Relaxed structures from a DFT study of CCHCHC adsorbed on Al-terminated θ-CuAl2(001)

They can include metastable forms and reference structures, such as a clean host or a free molecule. Learned potentials proposed many of the starting structures, and made any amorphous part.

A slab (Al64C4Cu24H2), relaxed in rev-vdW-DF2 with the first 48 atoms held:
94
Lattice="12.0884 0 0 0 12.0884 0 0 0 22.5" pbc="T T F"
Al 3.979 0.957 6
Al 10.023 0.957 6
Al 0.957 2.065 6
Al 7.001 2.065 6
Al 5.088 3.979 6
Al 11.132 3.979 6
Al 2.065 5.088 6
Al 8.11 5.088 6
Al 3.979 7.001 6
Al 10.023 7.001 6
Al 0.957 8.11 6
Al 7.001 8.11 6
Al 5.088 10.023 6
Al 11.132 10.023 6
Al 2.065 11.132 6
Al 8.11 11.132 6
Cu 0 0 7.218
Cu 6.044 0 7.218
Cu 3.022 3.022 7.218
Cu 9.066 3.022 7.218
Cu 0 6.044 7.218
Cu 6.044 6.044 7.218
Cu 3.022 9.066 7.218
Cu 9.066 9.066 7.218
Al 2.065 0.957 8.435
Al 8.11 0.957 8.435
Al 5.088 2.065 8.435
Al 11.132 2.065 8.435
Al 0.957 3.979 8.435
Al 7.001 3.979 8.435
Al 3.979 5.088 8.435
Al 10.023 5.088 8.435
Al 2.065 7.001 8.435
Al 8.11 7.001 8.435
Al 5.088 8.11 8.435
Al 11.132 8.11 8.435
Al 0.957 10.023 8.435
Al 7.001 10.023 8.435
Al 3.979 11.132 8.435
Al 10.023 11.132 8.435
Cu 0 0 9.653
Cu 6.044 0 9.653
Cu 3.022 3.022 9.653
Cu 9.066 3.022 9.653
Cu 0 6.044 9.653
Cu 6.044 6.044 9.653
Cu 3.022 9.066 9.653
Cu 9.066 9.066 9.653
Al 8.139 5.12 10.717
Al 9.996 0.924 10.763
Al 0.961 2.064 10.838
Al 7.009 2.061 10.849
Al 5.121 3.959 10.841
Al 11.164 3.977 10.805
Al 2.041 5.074 10.846
Al 3.916 6.994 10.785
Al 0.926 8.131 10.812
Al 7.033 8.1 10.847
Al 5.124 10.016 10.817
Al 8.096 11.127 10.801
Al 2.08 11.165 10.813
Al 4.003 0.987 10.863
Al 9.994 7.006 10.885
Al 11.097 10.039 10.898
Cu 9.133 2.998 12.008
Cu 12.032 0.002 12.147
Cu 6.069 0.07 12.144
Cu 5.957 6.082 12.057
Cu 3.035 9.094 12.11
Cu 3.093 3.02 12.199
Cu 12.015 6.025 12.174
Cu 9.062 9.058 12.22
Al 2.068 0.914 13.131
Al 11.105 2.076 13.134
Al 0.917 3.907 13.127
Al 7.203 4.224 13.052
Al 3.878 5.199 13.089
Al 2.018 7.044 13.134
Al 5.099 8.163 13.097
Al 11.22 8.182 13.129
Al 0.974 10.035 13.124
Al 6.965 10.047 13.146
Al 3.973 11.185 13.106
Al 9.703 11.446 13.077
Al 9.954 5.021 13.184
Al 5.175 2.134 13.347
Al 7.868 7.14 13.387
Al 7.881 1.342 13.484
C 8.306 5.411 14.29
C 6.751 2.801 14.383
C 7.913 4.742 15.53
C 7.19 3.549 15.565
H 8.183 5.18 16.501
H 6.984 3.134 16.561

A slab (Al64C4Cu24H2), relaxed in rev-vdW-DF2 with the first 48 atoms held:
94
Lattice="12.0884 0 0 0 12.0884 0 0 0 22.5" pbc="T T F"
Al 3.979 0.957 6
Al 10.023 0.957 6
Al 0.957 2.065 6
Al 7.001 2.065 6
Al 5.088 3.979 6
Al 11.132 3.979 6
Al 2.065 5.088 6
Al 8.11 5.088 6
Al 3.979 7.001 6
Al 10.023 7.001 6
Al 0.957 8.11 6
Al 7.001 8.11 6
Al 5.088 10.023 6
Al 11.132 10.023 6
Al 2.065 11.132 6
Al 8.11 11.132 6
Cu 0 0 7.218
Cu 6.044 0 7.218
Cu 3.022 3.022 7.218
Cu 9.066 3.022 7.218
Cu 0 6.044 7.218
Cu 6.044 6.044 7.218
Cu 3.022 9.066 7.218
Cu 9.066 9.066 7.218
Al 2.065 0.957 8.435
Al 8.11 0.957 8.435
Al 5.088 2.065 8.435
Al 11.132 2.065 8.435
Al 0.957 3.979 8.435
Al 7.001 3.979 8.435
Al 3.979 5.088 8.435
Al 10.023 5.088 8.435
Al 2.065 7.001 8.435
Al 8.11 7.001 8.435
Al 5.088 8.11 8.435
Al 11.132 8.11 8.435
Al 0.957 10.023 8.435
Al 7.001 10.023 8.435
Al 3.979 11.132 8.435
Al 10.023 11.132 8.435
Cu 0 0 9.653
Cu 6.044 0 9.653
Cu 3.022 3.022 9.653
Cu 9.066 3.022 9.653
Cu 0 6.044 9.653
Cu 6.044 6.044 9.653
Cu 3.022 9.066 9.653
Cu 9.066 9.066 9.653
Al 9.999 0.922 10.811
Al 3.965 0.959 10.808
Al 0.976 2.048 10.836
Al 6.959 2.069 10.829
Al 11.145 3.95 10.826
Al 5.054 3.983 10.836
Al 2.076 5.082 10.8
Al 8.15 5.102 10.795
Al 3.975 6.954 10.771
Al 10.027 7.027 10.849
Al 0.927 8.134 10.786
Al 6.997 8.108 10.769
Al 5.09 10.008 10.802
Al 11.128 10.024 10.803
Al 2.079 11.126 10.854
Al 8.085 11.105 10.868
Cu 3.064 8.975 12.038
Cu 9.057 3.001 12.125
Cu 3.017 3.075 12.148
Cu 6.074 5.987 12.073
Cu 12.047 6.036 12.135
Cu 9.055 9.069 12.164
Cu 0.056 12.024 12.162
Cu 6.008 12.006 12.182
Al 2.081 6.85 12.962
Al 6.785 9.743 13.049
Al 8.128 0.9 13.106
Al 2.11 0.988 13.13
Al 11.148 2.029 13.115
Al 0.87 3.922 13.103
Al 6.95 3.878 13.077
Al 9.914 5.148 13.089
Al 8.054 7.012 13.15
Al 11.277 8.273 13.063
Al 10.008 11.168 13.115
Al 5.026 1.994 13.182
Al 4.928 7.83 13.345
Al 3.926 11.176 13.277
Al 4.251 4.824 13.414
Al 1.123 10.043 13.406
C 2.995 9.535 14.012
C 3.524 6.443 14.23
C 3.537 8.809 15.137
C 3.823 7.422 15.245
H 3.833 9.402 16.012
H 4.37 7.127 16.151

A slab (Al64C4Cu24H2), relaxed in rev-vdW-DF2 with the first 48 atoms held:
94
Lattice="12.0884 0 0 0 12.0884 0 0 0 22.5" pbc="T T F"
Al 3.979 0.957 6
Al 10.023 0.957 6
Al 0.957 2.065 6
Al 7.001 2.065 6
Al 5.088 3.979 6
Al 11.132 3.979 6
Al 2.065 5.088 6
Al 8.11 5.088 6
Al 3.979 7.001 6
Al 10.023 7.001 6
Al 0.957 8.11 6
Al 7.001 8.11 6
Al 5.088 10.023 6
Al 11.132 10.023 6
Al 2.065 11.132 6
Al 8.11 11.132 6
Cu 0 0 7.218
Cu 6.044 0 7.218
Cu 3.022 3.022 7.218
Cu 9.066 3.022 7.218
Cu 0 6.044 7.218
Cu 6.044 6.044 7.218
Cu 3.022 9.066 7.218
Cu 9.066 9.066 7.218
Al 2.065 0.957 8.435
Al 8.11 0.957 8.435
Al 5.088 2.065 8.435
Al 11.132 2.065 8.435
Al 0.957 3.979 8.435
Al 7.001 3.979 8.435
Al 3.979 5.088 8.435
Al 10.023 5.088 8.435
Al 2.065 7.001 8.435
Al 8.11 7.001 8.435
Al 5.088 8.11 8.435
Al 11.132 8.11 8.435
Al 0.957 10.023 8.435
Al 7.001 10.023 8.435
Al 3.979 11.132 8.435
Al 10.023 11.132 8.435
Cu 0 0 9.653
Cu 6.044 0 9.653
Cu 3.022 3.022 9.653
Cu 9.066 3.022 9.653
Cu 0 6.044 9.653
Cu 6.044 6.044 9.653
Cu 3.022 9.066 9.653
Cu 9.066 9.066 9.653
Al 3.961 0.944 10.82
Al 10.051 0.957 10.846
Al 0.943 2.05 10.772
Al 6.949 2.087 10.789
Al 11.121 3.933 10.76
Al 2.107 5.121 10.8
Al 8.127 5.088 10.785
Al 3.993 7.013 10.805
Al 10.044 6.995 10.824
Al 0.933 8.115 10.831
Al 5.12 9.983 10.812
Al 11.132 10.029 10.807
Al 2.039 11.132 10.844
Al 8.145 11.123 10.835
Al 5.068 4.014 10.861
Al 7.045 8.075 10.883
Cu 9.02 2.954 12.046
Cu 0.008 5.949 12.05
Cu 2.978 9.056 12.139
Cu 6.049 12.061 12.118
Cu 12.078 0.058 12.175
Cu 3.031 3.05 12.155
Cu 6.08 6.054 12.162
Cu 9.123 8.971 12.209
Al 0.845 3.767 12.934
Al 2.137 0.924 13.103
Al 8.124 0.888 13.081
Al 5.154 2.103 13.1
Al 7.023 3.961 13.124
Al 3.87 5.27 13.084
Al 8.359 6.702 13.087
Al 5.078 8.131 13.133
Al 0.823 9.979 13.069
Al 6.975 9.951 13.107
Al 3.958 11.136 13.106
Al 10.033 11.102 13.163
Al 10.189 4.765 13.297
Al 1.973 7.091 13.331
Al 11.15 8.011 13.402
Al 10.827 1.858 13.466
C 0.159 6.471 14.042
C 11.456 3.516 14.281
C 0.267 5.637 15.232
C 12.054 4.285 15.364
H 0.667 6.129 16.127
H 0.183 3.819 16.333

A slab (Al64C4Cu24H2), relaxed in rev-vdW-DF2 with the first 48 atoms held:
94
Lattice="12.0884 0 0 0 12.0884 0 0 0 22.5" pbc="T T F"
Al 3.979 0.957 6
Al 10.023 0.957 6
Al 0.957 2.065 6
Al 7.001 2.065 6
Al 5.088 3.979 6
Al 11.132 3.979 6
Al 2.065 5.088 6
Al 8.11 5.088 6
Al 3.979 7.001 6
Al 10.023 7.001 6
Al 0.957 8.11 6
Al 7.001 8.11 6
Al 5.088 10.023 6
Al 11.132 10.023 6
Al 2.065 11.132 6
Al 8.11 11.132 6
Cu 0 0 7.218
Cu 6.044 0 7.218
Cu 3.022 3.022 7.218
Cu 9.066 3.022 7.218
Cu 0 6.044 7.218
Cu 6.044 6.044 7.218
Cu 3.022 9.066 7.218
Cu 9.066 9.066 7.218
Al 2.065 0.957 8.435
Al 8.11 0.957 8.435
Al 5.088 2.065 8.435
Al 11.132 2.065 8.435
Al 0.957 3.979 8.435
Al 7.001 3.979 8.435
Al 3.979 5.088 8.435
Al 10.023 5.088 8.435
Al 2.065 7.001 8.435
Al 8.11 7.001 8.435
Al 5.088 8.11 8.435
Al 11.132 8.11 8.435
Al 0.957 10.023 8.435
Al 7.001 10.023 8.435
Al 3.979 11.132 8.435
Al 10.023 11.132 8.435
Cu 0 0 9.653
Cu 6.044 0 9.653
Cu 3.022 3.022 9.653
Cu 9.066 3.022 9.653
Cu 0 6.044 9.653
Cu 6.044 6.044 9.653
Cu 3.022 9.066 9.653
Cu 9.066 9.066 9.653
Al 3.932 6.964 10.722
Al 4.028 0.997 10.808
Al 10.038 0.965 10.819
Al 6.974 2.084 10.784
Al 11.119 3.981 10.846
Al 2.048 5.05 10.796
Al 8.136 5.104 10.803
Al 10.024 7.007 10.808
Al 0.93 8.093 10.841
Al 6.967 8.201 10.771
Al 11.138 10.022 10.818
Al 2.105 11.16 10.77
Al 8.127 11.162 10.79
Al 0.979 2.069 10.896
Al 5.084 4.016 10.868
Al 5.026 10.069 10.877
Cu 6.125 6.175 11.96
Cu 2.955 9.045 12.087
Cu 0.093 0.029 12.159
Cu 6.009 0.013 12.171
Cu 3.058 3.008 12.228
Cu 8.995 3.059 12.156
Cu 12.075 6.034 12.168
Cu 9.02 9.071 12.152
Al 2.192 6.75 13.015
Al 6.944 9.973 13.025
Al 2.541 0.565 13.097
Al 8.155 0.9 13.086
Al 11.094 2.089 13.141
Al 5.31 2.248 13.09
Al 0.895 3.911 13.142
Al 9.894 5.208 13.085
Al 11.128 8.145 13.132
Al 0.913 9.98 13.105
Al 10.054 11.169 13.116
Al 4.739 7.778 13.176
Al 7.034 4.264 13.377
Al 8.094 7.096 13.35
Al 4.239 5.022 13.489
Al 4.343 10.571 13.637
C 6.001 6.035 13.999
C 5.631 9.12 14.31
C 6.635 6.92 15.037
C 6.378 8.309 15.226
H 7.151 6.421 15.867
H 6.869 8.75 16.109

A slab (Al64C4Cu24H2), relaxed in rev-vdW-DF2 with the first 48 atoms held:
94
Lattice="12.0884 0 0 0 12.0884 0 0 0 22.5" pbc="T T F"
Al 3.979 0.957 6
Al 10.023 0.957 6
Al 0.957 2.065 6
Al 7.001 2.065 6
Al 5.088 3.979 6
Al 11.132 3.979 6
Al 2.065 5.088 6
Al 8.11 5.088 6
Al 3.979 7.001 6
Al 10.023 7.001 6
Al 0.957 8.11 6
Al 7.001 8.11 6
Al 5.088 10.023 6
Al 11.132 10.023 6
Al 2.065 11.132 6
Al 8.11 11.132 6
Cu 0 0 7.218
Cu 6.044 0 7.218
Cu 3.022 3.022 7.218
Cu 9.066 3.022 7.218
Cu 0 6.044 7.218
Cu 6.044 6.044 7.218
Cu 3.022 9.066 7.218
Cu 9.066 9.066 7.218
Al 2.065 0.957 8.435
Al 8.11 0.957 8.435
Al 5.088 2.065 8.435
Al 11.132 2.065 8.435
Al 0.957 3.979 8.435
Al 7.001 3.979 8.435
Al 3.979 5.088 8.435
Al 10.023 5.088 8.435
Al 2.065 7.001 8.435
Al 8.11 7.001 8.435
Al 5.088 8.11 8.435
Al 11.132 8.11 8.435
Al 0.957 10.023 8.435
Al 7.001 10.023 8.435
Al 3.979 11.132 8.435
Al 10.023 11.132 8.435
Cu 0 0 9.653
Cu 6.044 0 9.653
Cu 3.022 3.022 9.653
Cu 9.066 3.022 9.653
Cu 0 6.044 9.653
Cu 6.044 6.044 9.653
Cu 3.022 9.066 9.653
Cu 9.066 9.066 9.653
Al 4.015 0.975 10.83
Al 9.997 0.952 10.824
Al 0.906 2.082 10.792
Al 6.976 2.102 10.834
Al 5.087 3.971 10.831
Al 11.123 3.992 10.82
Al 2.083 5.088 10.772
Al 8.114 5.089 10.811
Al 3.967 6.981 10.778
Al 10.023 6.995 10.798
Al 5.109 10.028 10.797
Al 11.134 9.997 10.822
Al 8.094 11.133 10.836
Al 2.085 11.151 10.829
Al 0.954 8.102 10.855
Al 7.003 8.095 10.859
Cu 2.979 2.974 12.067
Cu 0.067 6.046 12.132
Cu 5.977 6.045 12.08
Cu 2.979 9.042 12.146
Cu 9.027 9.044 12.146
Cu 12.075 12.08 12.126
Cu 6.05 0.057 12.159
Cu 9.028 3.064 12.158
Al 2.342 6.733 13.045
Al 2.065 0.899 13.085
Al 8.173 0.927 13.11
Al 11.164 2.118 13.1
Al 0.962 3.952 13.111
Al 10.025 5.205 13.069
Al 5.091 8.192 13.09
Al 0.831 9.93 13.088
Al 6.956 10.021 13.132
Al 3.971 11.109 13.126
Al 9.993 11.14 13.114
Al 11.073 8.044 13.171
Al 7.069 4.014 13.278
Al 4.784 1.787 13.41
Al 4.148 4.775 13.383
Al 8.128 7.068 13.368
C 6.736 5.901 14.076
C 5.49 3.333 14.316
C 5.866 5.631 15.174
C 5.22 4.358 15.29
H 5.668 6.376 15.956
H 4.54 4.197 16.139
